Relaxed crystal structures

HfOsAs (P-62m), relaxed in PBEsol:
{"group": "P-62m", "cell": {"a": 6.509, "c": 3.93}, "sites": [["Hf", "3f", 0.4207, 0, 0], ["Os", "3g", 0.7544, 0, 0.5], ["As", "1a", 0, 0, 0], ["As", "2d", "1/3", "2/3", 0.5]]}

Hf6RuBi2 (P-62m), relaxed in r2SCAN:
{"group": "P-62m", "cell": {"a": 7.907, "c": 3.627}, "sites": [["Hf", "3f", 0.3905, 0, 0], ["Hf", "3g", 0.7564, 0, 0.5], ["Ru", "1a", 0, 0, 0], ["Bi", "2d", "1/3", "2/3", 0.5]]}

HfIrGe (P-62m), relaxed in PBEsol:
{"group": "P-62m", "cell": {"a": 6.498, "c": 3.972}, "sites": [["Hf", "3f", 0.4252, 0, 0], ["Ir", "3g", 0.7537, 0, 0.5], ["Ge", "1a", 0, 0, 0], ["Ge", "2d", "1/3", "2/3", 0.5]]}

Hf3Ir3GeSi2 (P-62m), relaxed in r2SCAN:
{"group": "P-62m", "cell": {"a": 6.425, "c": 4.013}, "sites": [["Hf", "3f", 0.4303, 0, 0], ["Ir", "3g", 0.7464, 0, 0.5], ["Ge", "1a", 0, 0, 0], ["Si", "2d", "1/3", "2/3", 0.5]]}

Hf3Ru3GeAs2 (P-62m), relaxed in PBEsol:
{"group": "P-62m", "cell": {"a": 6.538, "c": 3.849}, "sites": [["Hf", "3f", 0.4208, 0, 0], ["Ru", "3g", 0.755, 0, 0.5], ["Ge", "1a", 0, 0, 0], ["As", "2d", "1/3", "2/3", 0.5]]}

Hf3Rh3Ge2As (P-62m), relaxed in r2SCAN:
{"group": "P-62m", "cell": {"a": 6.551, "c": 3.95}, "sites": [["Hf", "3f", 0.4196, 0, 0], ["Rh", "3g", 0.7501, 0, 0.5], ["As", "1a", 0, 0, 0], ["Ge", "2d", "1/3", "2/3", 0.5]]}

HfIrSi (P-62m), relaxed in PBEsol:
{"group": "P-62m", "cell": {"a": 6.396, "c": 3.923}, "sites": [["Hf", "3f", 0.4251, 0, 0], ["Ir", "3g", 0.7521, 0, 0.5], ["Si", "1a", 0, 0, 0], ["Si", "2d", "1/3", "2/3", 0.5]]}

Hf3Ir3Ge2Si (P-62m), relaxed in PBEsol:
{"group": "P-62m", "cell": {"a": 6.5, "c": 3.898}, "sites": [["Hf", "3f", 0.4205, 0, 0], ["Ir", "3g", 0.758, 0, 0.5], ["Si", "1a", 0, 0, 0], ["Ge", "2d", "1/3", "2/3", 0.5]]}

Hf3Rh3Ge2Si (P-62m), relaxed in r2SCAN:
{"group": "P-62m", "cell": {"a": 6.575, "c": 3.849}, "sites": [["Hf", "3f", 0.4199, 0, 0], ["Rh", "3g", 0.7573, 0, 0.5], ["Si", "1a", 0, 0, 0], ["Ge", "2d", "1/3", "2/3", 0.5]]}
